Relaxed point defects in HfZrO4 (P-4m2)

Each is one defect in a periodic cell, named by the atoms that it adds and removes. Nearby atoms may have rearranged, and its site needn't be the most stable one. Unless it was free, the lattice is the bulk crystal's, which may come from another functional.

One interstitial S atom (Hf10O40SZr10, charge +4), loosely relaxed in r2SCAN:
61
Lattice="3.5889 7.1778 -5.2154 3.5889 7.1778 5.2154 7.1778 -3.5889 -5.2154" pbc="T T T"
O 9.169 3.825 -8.574
Zr 8.925 1.694 -7.789
Zr 8.978 5.599 -7.225
O 7.122 5.073 -6.876
O 7.115 1.794 -6.673
O 10.897 5.454 -6.65
O 8.835 -0.02 -6.353
O 8.974 3.656 -6.063
O 9.022 7.264 -6.024
Hf 4.032 6.922 -5.477
Hf 7.051 3.676 -5.255
Hf 10.998 7.25 -5.196
Hf 7.158 0.225 -5.146
Hf 10.732 3.625 -5.086
Hf 7.236 7.336 -4.997
O 7.132 -1.977 -4.471
O 3.569 5.359 -4.243
O 7.228 5.411 -4.243
O 10.659 5.509 -4.178
O 7.192 1.931 -4.121
O 10.884 9.026 -4.1
O 7.089 9.096 -4.048
O 8.753 -0.097 -3.75
O 5.399 7.196 -3.783
O 5.347 3.59 -3.749
O 8.815 7.277 -3.485
O 5.736 -0.035 -3.383
O 9.087 3.584 -3.441
Zr 8.958 1.69 -2.72
Zr 5.381 1.82 -2.609
Zr 5.316 5.385 -2.645
Zr 9.005 5.43 -2.602
Zr 8.954 9.065 -2.575
Zr 5.469 8.932 -2.537
O 10.865 4.97 -1.684
O 7.12 5.247 -1.624
O 3.505 5.312 -1.605
O 3.571 1.802 -1.46
O 7.252 1.928 -1.474
O 7.187 8.81 -1.451
O 2.135 -0.18 -1.2
O 5.217 3.57 -1.174
O 5.297 7.097 -1.146
O 5.527 10.808 -1.122
O 8.823 10.778 -1.127
O 8.999 6.887 -0.834
O 9.004 3.882 -0.467
Hf 6.827 3.526 -0.074
Hf 3.442 3.578 -0.108
Hf 7.028 7.096 -0.09
Hf 7.21 10.64 0.112
S 9.211 4.868 0.721
O 6.887 5.334 0.918
O 3.503 5.3 0.983
O 7.289 8.817 1.104
O 5.345 3.507 1.411
O 5.298 7.193 1.427
O 5.445 10.703 1.487
Zr 5.385 5.345 2.469
Zr 5.421 8.898 2.606
O 3.566 5.597 3.532

One interstitial S atom (Hf10O40SZr10, charge +6), loosely relaxed in r2SCAN:
61
Lattice="3.5889 7.1778 -5.2154 3.5889 7.1778 5.2154 7.1778 -3.5889 -5.2154" pbc="T T T"
Zr 8.967 1.995 -8.012
Zr 8.821 5.347 -7.833
O 10.531 4.59 -7.17
O 7.035 5.571 -6.644
O 8.577 3.486 -6.468
O 9.249 6.868 -6.358
O 12.612 7.406 -6.171
Hf 10.435 3.498 -5.373
Hf 7.511 7.139 -5.372
Hf 7.002 0.124 -5.275
Hf 7.116 3.786 -5.078
Hf 10.818 7.416 -5.069
O 11.261 5.388 -4.869
O 7.321 -1.847 -4.534
O 7.013 8.984 -4.369
O 7.324 1.804 -4.142
O 3.719 5.502 -4.146
O 7.007 5.583 -4.051
O 10.768 9.159 -4.061
O 12.595 10.861 -4.056
O 8.96 3.804 -3.922
O 5.417 -0.05 -3.791
O 5.408 3.612 -3.781
O 9.039 7.217 -3.822
O 12.547 7.259 -3.541
O 5.412 7.738 -3.318
Zr 5.433 1.807 -2.721
Zr 8.954 1.782 -2.607
Zr 8.838 5.45 -2.611
Zr 5.341 5.503 -2.561
Zr 9.038 8.93 -2.495
O 10.715 5.206 -1.93
O 3.779 1.611 -1.608
O 10.866 8.525 -1.631
Zr 5.198 8.967 -1.579
O 7.087 1.757 -1.452
O 3.407 5.291 -1.489
O 8.844 3.481 -1.365
O 7.171 5.401 -1.448
O 7.219 8.981 -1.433
O 5.393 3.716 -1.264
O 9.084 10.689 -1.169
O 8.886 7.141 -1.115
O 5.325 6.941 -0.834
O 1.81 2.96 -0.496
O 1.829 0.53 -0.422
Hf 10.537 3.487 -0.237
Hf 7.149 3.618 -0.126
Hf 3.772 3.697 -0.103
Hf 7.347 10.794 0.032
Hf 7.168 7.096 0.127
S 1.786 1.724 0.78
O 7.164 9.004 1.035
O 3.368 5.306 1.091
O 7.113 5.276 1.132
O 5.235 3.488 1.352
O 5.532 7.112 1.812
O 1.651 2.992 1.854
Zr 5.365 5.222 2.486
Zr 5.466 8.965 2.564
O 3.691 5.471 3.686

One interstitial S atom (Hf10O40SZr10, charge -1, atomic moments summing to 0.8 μB), loosely relaxed in r2SCAN:
61
Lattice="3.5889 7.1778 -5.2154 3.5889 7.1778 5.2154 7.1778 -3.5889 -5.2154" pbc="T T T"
Zr 8.891 1.823 -7.797
S 10.723 3.594 -7.831
Zr 9 5.459 -7.816
O 10.823 5.955 -6.931
O 7.241 5.356 -6.699
O 8.829 -0.098 -6.279
O 8.948 7.285 -6.223
O 8.988 3.452 -6.021
Hf 7.112 3.548 -5.252
Hf 10.853 7.238 -5.312
Hf 7.147 0.038 -5.177
Hf 7.246 7.092 -5.119
Hf 10.757 3.585 -4.956
O 7.129 -1.844 -4.366
O 3.745 5.404 -4.403
O 10.793 5.48 -4.283
O 7.253 1.813 -4.162
O 7.302 5.224 -4.154
O 10.669 8.935 -4.195
O 7.283 8.997 -4.221
O 5.411 0.041 -3.687
O 5.384 3.532 -3.697
O 8.916 7.138 -3.622
O 9.177 3.569 -3.487
O 5.923 7.126 -3.531
O 11.987 10.818 -3.476
Zr 8.958 8.972 -2.704
Zr 8.994 1.712 -2.642
Zr 5.344 5.326 -2.627
Zr 8.899 5.371 -2.56
Zr 5.429 8.928 -2.628
Zr 5.399 1.795 -2.514
O 3.549 4.85 -1.714
O 10.758 5.216 -1.695
O 7.225 1.764 -1.572
O 3.565 1.87 -1.603
O 7.108 5.403 -1.502
O 7.205 8.942 -1.538
O 10.699 8.969 -1.515
O 8.938 10.82 -1.064
O 5.544 10.902 -1.061
O 1.914 0.002 -0.969
O 5.422 3.492 -1.015
O 8.99 7.097 -1.032
O 8.899 3.623 -0.906
O 5.326 7.241 -0.868
Hf 3.531 3.531 -0.102
Hf 7.2 7.201 -0.05
Hf 7.212 10.713 0.038
Hf 7.127 3.649 0.095
O 3.585 5.288 0.938
O 7.117 8.937 1.035
O 7.066 5.531 1.058
O 1.784 3.523 1.489
O 5.421 10.838 1.492
O 5.431 3.62 1.575
O 5.216 7.202 1.678
Zr 5.463 5.396 2.624
Zr 5.379 9.047 2.572
O 3.623 5.585 3.498
Hf 3.623 7.169 4.952

One interstitial S atom (Hf10O40SZr10, charge +1, atomic moments summing to 0.8 μB), loosely relaxed in r2SCAN:
61
Lattice="3.5889 7.1778 -5.2154 3.5889 7.1778 5.2154 7.1778 -3.5889 -5.2154" pbc="T T T"
Zr 9.028 1.85 -7.904
Zr 8.98 5.428 -7.869
O 10.811 5.733 -7.01
O 7.228 1.891 -6.733
O 7.264 5.393 -6.736
O 9.158 3.703 -6.389
O 8.808 -0.11 -6.259
O 8.881 7.17 -6.248
Hf 7.362 3.69 -5.369
Hf 10.733 7.158 -5.332
Hf 7.12 0.277 -5.182
Hf 7.161 7.152 -5.138
O 6.764 -1.693 -4.588
O 10.927 5.399 -4.355
O 7.154 2.007 -4.177
O 3.62 5.442 -4.158
O 10.781 8.906 -4.214
O 7.198 5.255 -4.104
S 4.476 8.152 -3.971
O 7.298 9.085 -4.023
O 9.108 3.579 -3.802
O 12.494 10.756 -3.797
O 8.847 0.027 -3.703
O 5.404 0.114 -3.719
O 8.981 7.093 -3.738
O 5.139 3.542 -3.43
O 5.905 7.141 -3.355
O 9.27 10.749 -3.424
Zr 8.829 1.826 -2.706
Zr 9.079 8.853 -2.692
Zr 8.837 5.336 -2.609
Zr 5.253 1.745 -2.458
Zr 5.358 5.301 -2.527
Zr 5.682 9.206 -2.242
O 10.672 4.929 -1.821
O 7.116 1.533 -1.643
O 3.577 5.345 -1.488
O 3.454 1.723 -1.398
O 7.094 5.44 -1.427
O 7.493 9.061 -1.317
O 8.629 3.487 -1.22
O 9.054 7.101 -1.141
O 1.772 -0.221 -0.867
O 5.33 3.5 -0.874
O 5.411 7.425 -0.911
O 5.511 10.776 -0.916
O 9.024 11.055 -0.782
Hf 10.458 3.363 -0.369
Hf 3.407 3.523 -0.031
Hf 7.256 7.193 0.023
Hf 3.677 7.071 0.125
Hf 7.07 3.657 0.167
Hf 7.285 10.726 0.212
O 3.669 5.232 1.045
O 7.222 5.467 1.106
O 7.084 8.897 1.171
O 5.308 7.102 1.643
O 5.495 10.8 1.633
Zr 5.304 8.967 2.552
Zr 5.384 5.353 2.737
O 3.462 5.404 3.571

One interstitial S atom (Hf10O40SZr10, charge +3, atomic moments summing to 0.8 μB), loosely relaxed in r2SCAN:
61
Lattice="3.5889 7.1778 -5.2154 3.5889 7.1778 5.2154 7.1778 -3.5889 -5.2154" pbc="T T T"
O 9.176 3.933 -8.72
Zr 9.047 1.72 -7.906
Zr 8.965 5.573 -7.188
O 7.292 1.871 -6.71
O 7.066 5.299 -6.602
O 10.905 5.407 -6.569
O 12.552 7.227 -6.293
O 8.985 3.748 -6.056
O 8.929 7.05 -5.82
Hf 7.414 0.228 -5.421
Hf 6.958 7.182 -5.249
Hf 7.16 3.643 -5.127
Hf 10.845 7.151 -5.011
O 3.423 5.275 -4.309
O 11.019 9.091 -4.169
O 7.055 1.702 -4.106
O 10.752 5.217 -4.052
O 7.213 5.528 -4.058
O 7.202 8.785 -4.021
O 6.954 -1.319 -3.882
O 5.137 7.249 -3.926
O 5.399 3.656 -3.764
O 8.925 10.573 -3.803
O 12.473 7.082 -3.671
O 8.756 3.51 -3.549
O 4.829 -0.062 -3.258
O 9.411 7.178 -3.341
Zr 5.239 1.874 -2.683
Zr 8.76 1.704 -2.582
Zr 9.025 5.311 -2.602
Zr 5.453 5.445 -2.629
Zr 5.451 8.942 -2.543
Zr 9.001 8.951 -2.492
O 3.618 5.801 -1.805
O 6.968 1.714 -1.51
O 7.239 5.305 -1.507
O 7.184 9.013 -1.501
O 3.526 1.725 -1.412
O 10.859 5.4 -1.371
O 1.805 -0.136 -1.34
O 5.205 3.666 -1.203
O 2.003 3.78 -1.184
O 5.546 7.174 -1.175
O 8.981 10.715 -1.107
O 8.919 3.363 -0.991
O 9.036 7.294 -0.775
Hf 7.29 13.952 -0.354
Hf 6.95 3.494 -0.171
Hf 3.737 7.106 -0.099
Hf 7.197 10.669 -0.102
Hf 3.588 3.398 0.114
Hf 7.215 7.079 0.122
S 9.484 5.003 0.638
O 3.703 5.312 0.856
O 6.965 5.196 0.978
O 7.144 9.007 1.063
O 1.846 3.522 1.419
O 5.428 7.131 1.392
Zr 5.421 5.268 2.422
Zr 5.373 8.854 2.528
O 3.576 5.295 3.468

One interstitial S atom (Hf10O40SZr10, charge +5, atomic moments summing to 0.8 μB), loosely relaxed in r2SCAN:
61
Lattice="3.5889 7.1778 -5.2154 3.5889 7.1778 5.2154 7.1778 -3.5889 -5.2154" pbc="T T T"
O 9.108 3.913 -8.631
Zr 8.917 1.729 -7.784
Zr 8.977 5.58 -7.207
O 7.097 5.09 -6.844
O 7.077 1.75 -6.671
O 10.9 5.472 -6.667
O 8.853 -0.007 -6.373
O 8.964 3.618 -6.091
O 9.026 7.255 -5.996
Hf 3.97 7.013 -5.394
Hf 7.188 0.188 -5.154
Hf 7.053 3.668 -5.232
Hf 10.993 7.191 -5.181
Hf 10.73 3.544 -5.117
Hf 7.236 7.344 -4.999
O 7.077 -1.906 -4.479
O 3.521 5.404 -4.177
O 7.24 5.425 -4.24
O 10.718 5.418 -4.195
O 7.153 1.889 -4.116
O 10.866 9.025 -4.112
O 7.18 9.134 -4.048
O 8.77 -0.111 -3.772
O 5.348 3.619 -3.769
O 5.394 7.238 -3.77
O 9.023 3.555 -3.477
O 5.628 -0.056 -3.381
O 8.877 7.266 -3.44
Zr 8.944 1.673 -2.727
Zr 8.994 9.136 -2.672
Zr 5.35 1.815 -2.631
Zr 5.306 5.402 -2.639
Zr 8.988 5.393 -2.618
Zr 5.485 8.942 -2.514
O 10.867 4.954 -1.721
O 7.069 5.229 -1.631
O 3.55 1.77 -1.469
O 7.245 1.898 -1.486
O 3.506 5.359 -1.543
O 7.261 8.723 -1.488
O 5.198 3.54 -1.204
O 2.079 -0.175 -1.141
O 5.295 7.126 -1.134
O 5.538 10.771 -1.128
O 8.801 10.772 -1.149
O 8.997 6.647 -0.714
O 8.967 3.978 -0.511
Hf 6.853 3.464 -0.162
Hf 3.444 3.589 -0.123
Hf 7.024 7.181 -0.099
Hf 7.197 10.726 0.125
S 9.054 4.99 0.666
O 7.377 5.279 0.877
O 3.491 5.284 1.05
O 7.261 8.877 1.077
O 5.462 3.663 1.369
O 5.437 7.066 1.409
O 5.42 10.717 1.498
Zr 5.303 5.359 2.613
Zr 5.411 8.875 2.58
O 3.52 5.605 3.626

One interstitial B atom (BHf10O40Zr10, charge +1), loosely relaxed in r2SCAN:
61
Lattice="3.5889 7.1778 -5.2154 3.5889 7.1778 5.2154 7.1778 -3.5889 -5.2154" pbc="T T T"
O 9.119 3.725 -9.011
Zr 9.114 1.927 -7.947
Zr 8.87 5.382 -7.814
O 7.125 4.821 -7.078
O 10.66 5.431 -6.774
O 7.379 1.713 -6.636
O 9.094 3.546 -6.326
O 8.745 7.021 -6.297
Hf 7.274 3.681 -5.336
Hf 10.567 7.204 -5.327
Hf 10.773 3.723 -5.131
Hf 7.007 7.359 -5.129
Hf 7.14 0.295 -5.007
O 7.605 -1.694 -4.414
O 7.135 5.411 -4.33
O 6.55 9.258 -4.26
O 3.563 5.452 -4.236
O 10.703 5.541 -4.188
O 7.073 2.059 -4.073
O 10.921 8.94 -4.069
O 8.998 3.687 -3.762
O 8.806 7.385 -3.75
O 8.848 10.585 -3.751
O 5.56 -0.038 -3.67
O 5.364 7.184 -3.679
O 5.166 3.623 -3.581
O 8.539 0.184 -3.296
Zr 5.392 1.815 -2.652
Zr 5.405 5.412 -2.658
Zr 9 5.491 -2.687
Zr 8.955 1.976 -2.578
Zr 9.15 8.974 -2.411
Zr 5.342 9.088 -2.421
O 10.77 5.007 -1.749
O 7.215 5.64 -1.719
O 3.606 5.198 -1.564
O 7.219 8.798 -1.648
O 7.117 12.406 -1.58
O 7.126 1.692 -1.439
O 3.733 1.885 -1.435
O 1.971 -0.542 -1.168
O 8.909 3.576 -1.11
O 5.607 3.705 -1.078
O 5.291 7.208 -1.053
O 9.115 7.158 -1.05
O 8.951 10.537 -0.935
O 1.751 3.273 -0.679
O 5.35 10.509 -0.74
Hf 0.221 0.032 -0.163
Hf 7.143 7.157 -0.151
Hf 3.838 3.712 -0.12
B 1.738 2.009 0.073
Hf 7.295 3.514 0.055
Hf 7.169 10.751 0.15
O 7.122 5.387 0.906
O 3.533 5.384 1.016
O 7.257 8.833 1.055
O 5.292 7.177 1.504
O 5.687 10.742 1.872
Zr 5.291 5.324 2.483
Zr 5.479 8.913 2.72

One interstitial B atom (BHf10O40Zr10, charge +2, atomic moments summing to 0.7 μB), loosely relaxed in r2SCAN:
61
Lattice="3.5889 7.1778 -5.2154 3.5889 7.1778 5.2154 7.1778 -3.5889 -5.2154" pbc="T T T"
O 9.534 3.523 -8.63
Zr 8.94 5.523 -7.987
Zr 8.835 1.755 -7.663
O 10.709 4.826 -7.022
O 7.246 5.401 -6.774
O 9.21 6.986 -6.406
O 12.484 7.068 -6.267
O 8.879 3.383 -6.089
Hf 7.395 7.129 -5.37
Hf 7.189 0.046 -5.237
Hf 7.133 3.589 -5.2
Hf 10.818 7.388 -5.063
O 6.967 -1.701 -4.351
O 3.801 5.284 -4.349
O 10.853 5.452 -4.309
O 7.07 5.462 -4.169
O 7.273 1.785 -4.134
O 6.992 8.739 -4.03
O 10.962 9.204 -4.03
O 5.334 0.127 -3.744
O 5.435 3.455 -3.747
O 9.077 7.179 -3.747
O 12.549 7.241 -3.661
O 9.023 3.653 -3.582
O 4.833 7.237 -3.414
Zr 5.424 5.235 -2.774
Zr 8.953 1.802 -2.699
Zr 8.976 8.969 -2.698
B 3.594 7.176 -2.609
Zr 5.389 1.792 -2.521
Zr 8.989 5.406 -2.526
Zr 5.534 9.006 -2.444
O 3.657 5.938 -1.804
O 10.836 5.333 -1.637
O 7.112 5.376 -1.556
O 3.597 1.691 -1.472
O 7.182 1.897 -1.474
O 10.642 8.921 -1.476
O 7.314 9.021 -1.473
O 5.155 3.777 -1.189
O 1.883 3.698 -1.052
O 8.972 7.085 -1.087
O 8.982 10.86 -1.086
O 1.869 -0.082 -0.911
O 8.903 3.684 -0.91
O 5.484 7.396 -0.865
Hf 6.968 3.636 -0.156
Hf 7.235 7.168 0.014
Hf 7.178 10.71 -0.016
Hf 3.592 7.176 0.09
Hf 3.546 3.374 0.152
O 3.501 5.309 0.907
O 7.291 5.299 1.049
O 7.087 8.973 1.085
O 5.284 3.584 1.471
O 1.808 3.517 1.552
O 5.328 7.109 1.634
Zr 5.412 8.954 2.525
Zr 5.371 5.356 2.69
O 3.525 5.44 3.58
Hf 3.591 7.177 5.122

One interstitial B atom (BHf24O96Zr24, charge +3), relaxed in r2SCAN:
145
Lattice="0 -7.1778 -10.4308 7.1778 10.7667 0 7.1778 -10.7667 0" pbc="T T T"
Hf 7.179 -14.261 -10.401
Hf 3.55 -10.767 -10.415
Hf 10.806 -10.769 -10.414
Hf 7.178 -7.182 -10.429
Hf 3.572 -3.597 -10.416
Hf 10.784 -3.597 -10.416
Hf 7.178 -0.094 -10.422
O 7.165 -16.024 -9.52
O 7.179 1.655 -9.501
O 7.176 -12.445 -9.37
O 7.184 -8.973 -9.401
O 3.367 -8.862 -9.397
O 10.98 -8.867 -9.395
O 3.376 -5.494 -9.39
O 10.987 -5.497 -9.392
O 7.173 -5.383 -9.411
O 7.18 -1.912 -9.383
O 3.581 -1.799 -9.427
O 10.769 -1.798 -9.43
O 5.24 -10.684 -8.87
O 9.113 -10.688 -8.869
O 5.356 -7.182 -8.93
O 9.001 -7.176 -8.931
O 5.23 -3.67 -8.86
O 9.126 -3.674 -8.862
O 1.802 -3.5 -8.855
O 12.544 -3.494 -8.855
O 5.353 -0.098 -8.868
O 9.003 -0.098 -8.867
O 1.24 -7.176 -8.626
O 13.113 -7.181 -8.624
Zr 5.38 -12.458 -7.826
Zr 8.977 -12.462 -7.827
Zr 5.405 -8.939 -7.805
Zr 8.949 -8.938 -7.808
Zr 5.411 -5.42 -7.81
Zr 8.952 -5.418 -7.807
Zr 1.898 -5.255 -7.819
Zr 12.462 -5.251 -7.832
Zr 5.38 -1.899 -7.828
Zr 8.979 -1.9 -7.83
Zr 5.287 1.66 -7.829
Zr 9.071 1.66 -7.836
B 7.178 3.589 -7.818
O 7.182 2.341 -7.011
O 7.175 4.844 -7.016
O 7.18 -12.585 -6.752
O 3.643 -9.03 -6.769
O 7.177 -8.983 -6.773
O 10.711 -9.037 -6.773
O 7.181 -5.37 -6.769
O 3.651 -5.317 -6.768
O 10.712 -5.327 -6.765
O 3.59 -1.793 -6.767
O 7.178 -1.768 -6.756
O 10.767 -1.792 -6.768
O 5.401 -7.175 -6.262
O 8.957 -7.18 -6.263
O 5.472 0.16 -6.256
O 8.888 0.153 -6.258
O 5.396 -10.792 -6.221
O 8.961 -10.79 -6.22
O 1.712 -3.748 -6.241
O 12.643 -3.741 -6.243
O 5.4 -3.564 -6.228
O 8.96 -3.564 -6.23
O 5.277 3.588 -6.129
O 9.082 3.609 -6.132
Hf 7.178 -10.731 -5.222
Hf 3.62 -7.178 -5.194
Hf 7.179 -7.189 -5.18
Hf 10.738 -7.175 -5.196
Hf 7.181 -3.651 -5.225
Hf 3.581 -3.61 -5.203
Hf 10.778 -3.61 -5.205
Hf 3.606 0.015 -5.198
Hf 10.751 0.011 -5.199
Hf 7.178 -14.211 -5.116
Hf 7.179 -0.147 -5.129
Hf 7.178 3.602 -5.123
O 7.18 1.724 -4.292
O 7.18 5.466 -4.285
O 7.18 -8.979 -4.2
O 3.528 -5.402 -4.17
O 7.177 -5.4 -4.183
O 10.831 -5.401 -4.169
O 3.612 -1.804 -4.212
O 10.746 -1.806 -4.212
O 3.67 1.815 -4.181
O 10.687 1.812 -4.18
O 7.178 -12.457 -4.141
O 7.18 -1.904 -4.146
O 5.387 -7.191 -3.653
O 8.969 -7.188 -3.654
O 5.32 -3.642 -3.664
O 9.035 -3.644 -3.664
O 1.782 -3.529 -3.655
O 12.578 -3.53 -3.657
O 5.411 -0.057 -3.681
O 8.947 -0.058 -3.683
O 1.9 0.03 -3.637
O 12.458 0.03 -3.637
O 5.53 3.601 -3.587
O 8.832 3.6 -3.59
Zr 5.4 1.782 -2.658
Zr 8.958 1.783 -2.657
Zr 5.37 -8.97 -2.575
Zr 8.985 -8.968 -2.577
Zr 5.369 -5.404 -2.584
Zr 8.989 -5.403 -2.582
Zr 5.379 -1.856 -2.629
Zr 8.975 -1.858 -2.629
Zr 1.81 -1.753 -2.578
Zr 12.548 -1.752 -2.579
Zr 5.379 5.409 -2.616
Zr 8.978 5.41 -2.618
O 7.179 -9.111 -1.628
O 7.179 -5.35 -1.553
O 7.177 -1.881 -1.566
O 3.63 1.761 -1.55
O 7.179 1.855 -1.594
O 7.178 5.361 -1.58
O 7.178 9.101 -1.603
O 3.582 -5.385 -1.545
O 10.775 -5.385 -1.544
O 3.622 -1.771 -1.545
O 10.735 -1.769 -1.546
O 10.725 1.764 -1.55
O 5.465 -0.007 -1.092
O 8.891 -0.009 -1.093
O 5.402 -7.201 -1.026
O 8.954 -7.201 -1.026
O 5.356 -3.599 -1.015
O 9 -3.597 -1.015
O 5.356 3.591 -0.995
O 8.999 3.592 -0.997
O 5.403 7.2 -1.034
O 8.953 7.201 -1.034
O 1.847 -0.001 -0.941
O 12.508 0 -0.942
Hf 7.178 -10.773 -0.077
Hf 7.177 -3.544 -0.08
Hf 3.702 0.003 -0.118
Hf 10.654 0 -0.119
Hf 7.179 3.543 -0.099

One interstitial Li atom (Hf10LiO40Zr10, charge -1), loosely relaxed in r2SCAN:
61
Lattice="3.5889 7.1778 -5.2154 3.5889 7.1778 5.2154 7.1778 -3.5889 -5.2154" pbc="T T T"
O 9.25 3.624 -8.729
Zr 8.923 1.658 -8
Zr 8.887 5.463 -7.834
Li 10.741 3.675 -7.659
O 10.849 5.288 -6.736
O 7.097 5.502 -6.693
O 9.135 7.151 -6.311
O 12.534 7.294 -6.335
O 8.867 3.706 -6.189
Hf 7.223 0.064 -5.398
Hf 7.353 7.215 -5.295
Hf 10.637 3.539 -5.163
Hf 10.835 7.027 -5.15
Hf 7.144 3.749 -5.133
Hf 3.645 7.235 -5.136
O 6.87 1.854 -4.495
O 11.149 8.94 -4.512
O 3.518 5.325 -4.263
O 7.15 -1.628 -4.199
O 10.766 5.27 -4.123
O 7.16 5.533 -4.102
O 7.079 8.924 -4.121
O 8.808 0.231 -3.872
O 9.175 10.534 -3.868
O 8.916 3.556 -3.658
O 5.379 3.713 -3.726
O 9.073 7.237 -3.74
O 5.223 0.021 -3.638
O 5.102 7.25 -3.372
Zr 5.458 1.869 -2.765
Zr 5.417 9.292 -2.719
Zr 9.013 5.414 -2.562
Zr 9.236 1.801 -2.516
Zr 5.404 5.422 -2.506
Zr 8.726 8.965 -2.509
O 10.728 8.742 -1.853
O 7.234 2.095 -1.844
O 10.811 5.512 -1.591
O 3.476 5.576 -1.631
O 3.763 1.784 -1.494
O 7.21 5.313 -1.545
O 6.989 8.755 -1.399
O 1.923 3.591 -1.124
O 5.302 3.712 -1.096
O 8.894 7.131 -1.051
O 9.019 10.682 -1.104
O 9.076 3.696 -1.001
O 1.883 0.375 -0.724
O 5.333 6.855 -0.71
Hf 7.161 3.54 -0.182
Hf 7.187 10.75 -0.057
Hf 3.608 3.539 0.064
Hf 7.142 7.148 0.123
O 7.268 5.232 1.072
O 3.699 5.373 1.059
O 7.221 9.029 1.058
O 5.38 10.61 1.464
O 5.617 7.097 1.819
Zr 5.381 5.092 2.495
Zr 5.515 8.887 2.722
O 3.805 5.672 3.736

One interstitial Li atom (Hf24LiO96Zr24, charge +1), relaxed in r2SCAN:
145
Lattice="0 -7.1778 -10.4308 7.1778 10.7667 0 7.1778 -10.7667 0" pbc="T T T"
Hf 3.59 -10.807 -10.421
Hf 7.182 -10.726 -10.428
Hf 10.773 -10.712 -10.424
Hf 10.737 -3.602 -10.424
Hf 3.655 -3.494 -10.4
Hf 7.172 -0.053 -10.416
Hf 7.114 3.497 -10.4
O 7.299 -16.132 -9.511
O 3.472 -5.397 -9.51
O 7.195 -12.526 -9.411
O 3.575 -9.006 -9.408
O 7.156 -8.946 -9.423
O 10.799 -8.932 -9.421
O 7.152 -5.378 -9.401
O 10.795 -5.387 -9.401
O 7.149 -1.832 -9.405
O 10.79 -1.819 -9.408
O 3.599 -1.734 -9.4
O 7.173 1.739 -9.397
O 5.384 -10.767 -8.856
O 8.976 -10.73 -8.867
O 5.314 -7.167 -8.882
O 8.962 -7.162 -8.873
O 12.654 -7.162 -8.865
O 5.295 -3.599 -8.861
O 8.986 -3.602 -8.862
O 12.633 -3.596 -8.876
O 5.387 0.001 -8.851
O 8.972 -0.035 -8.857
O 1.743 -7.195 -8.785
O 1.852 -3.567 -8.783
Zr 5.394 -12.556 -7.815
Zr 8.973 -12.542 -7.822
Zr 5.374 -8.974 -7.819
Zr 8.972 -8.959 -7.81
Zr 5.389 -5.389 -7.819
Zr 8.973 -5.384 -7.803
Zr 12.557 -5.378 -7.815
Zr 5.375 -1.786 -7.807
Zr 8.974 -1.806 -7.803
Zr 5.397 1.792 -7.81
Zr 8.974 1.782 -7.82
Zr 1.796 -5.38 -7.741
O 7.184 -12.562 -6.77
O 3.586 -8.966 -6.772
O 7.173 -8.966 -6.806
O 10.77 -8.964 -6.803
O 3.613 -5.386 -6.783
O 7.169 -5.383 -6.784
O 10.776 -5.385 -6.781
O 3.584 -1.796 -6.762
O 7.179 -1.797 -6.779
O 10.771 -1.803 -6.783
O 7.186 1.798 -6.761
O 7.157 5.391 -6.784
O 5.382 -10.768 -6.235
O 8.973 -10.754 -6.225
O 5.388 -7.18 -6.243
O 8.972 -7.161 -6.229
O 1.793 -3.619 -6.179
O 5.389 -3.581 -6.228
O 8.973 -3.601 -6.223
O 12.557 -3.583 -6.232
O 5.385 0 -6.234
O 8.976 -0.014 -6.224
O 5.383 3.586 -6.232
O 8.976 3.621 -6.186
Hf 7.178 -10.779 -5.219
Hf 3.602 -7.179 -5.208
Hf 7.173 -7.165 -5.218
Hf 10.771 -7.167 -5.218
Hf 3.601 -3.581 -5.207
Hf 7.174 -3.583 -5.212
Hf 10.769 -3.581 -5.212
Hf 14.345 -3.59 -5.204
Hf 3.591 -0.013 -5.216
Hf 7.182 0.003 -5.214
Hf 10.767 0.004 -5.215
Hf 7.173 3.581 -5.208
O 7.165 -12.566 -4.186
O 7.207 -8.971 -4.244
O 3.595 -5.38 -4.195
O 7.173 -5.373 -4.201
O 10.782 -5.373 -4.195
O 3.595 -1.799 -4.186
O 7.174 -1.794 -4.198
O 10.775 -1.79 -4.201
O 3.561 1.796 -4.241
O 7.188 1.793 -4.193
O 10.76 1.794 -4.198
O 7.171 5.381 -4.195
O 5.385 -7.177 -3.664
O 5.381 0.003 -3.661
O 12.57 0.007 -3.655
O 5.38 3.584 -3.653
O 8.981 -7.15 -3.64
O 1.787 -3.58 -3.62
O 5.382 -3.586 -3.643
O 8.981 -3.59 -3.646
O 12.566 -3.587 -3.64
O 1.789 -0.025 -3.638
O 8.972 -0.003 -3.648
O 8.975 3.593 -3.625
Zr 8.974 -8.97 -2.689
Zr 5.382 -8.971 -2.614
Zr 5.367 -5.385 -2.615
Zr 8.978 -5.364 -2.606
Zr 1.793 -1.808 -2.594
Zr 5.398 -1.787 -2.614
Zr 8.98 -1.794 -2.617
Zr 12.567 -1.786 -2.614
Zr 5.387 1.793 -2.612
Zr 8.973 1.794 -2.622
Zr 5.385 5.38 -2.614
Zr 8.968 5.387 -2.61
O 7.163 -8.908 -1.643
O 7.183 -5.449 -1.567
O 10.766 -5.444 -1.553
O 3.572 -5.342 -1.564
O 7.198 -1.833 -1.573
O 10.766 -1.809 -1.571
O 3.588 -1.727 -1.558
O 3.605 1.735 -1.641
O 7.192 1.798 -1.555
O 10.755 1.793 -1.557
O 7.181 5.402 -1.559
O 7.18 9.035 -1.545
O 5.328 -7.147 -1.031
O 5.385 -3.589 -1.01
O 8.98 -3.62 -1.014
O 5.439 -0.027 -1.032
O 8.977 -0.012 -1.023
O 12.541 0.011 -1.023
O 5.407 3.583 -1.02
O 8.97 3.602 -1.01
O 5.385 7.178 -1.011
O 8.967 7.213 -0.998
O 8.987 -7.286 -0.918
O 1.782 0.111 -0.919
Hf 7.092 -7.101 -0.022
Hf 3.678 -0.075 -0.02
Hf 7.211 0.017 0.001
Hf 10.757 0.023 -0.018
Li 1.796 1.796 0.001
Hf 7.188 3.57 -0.011
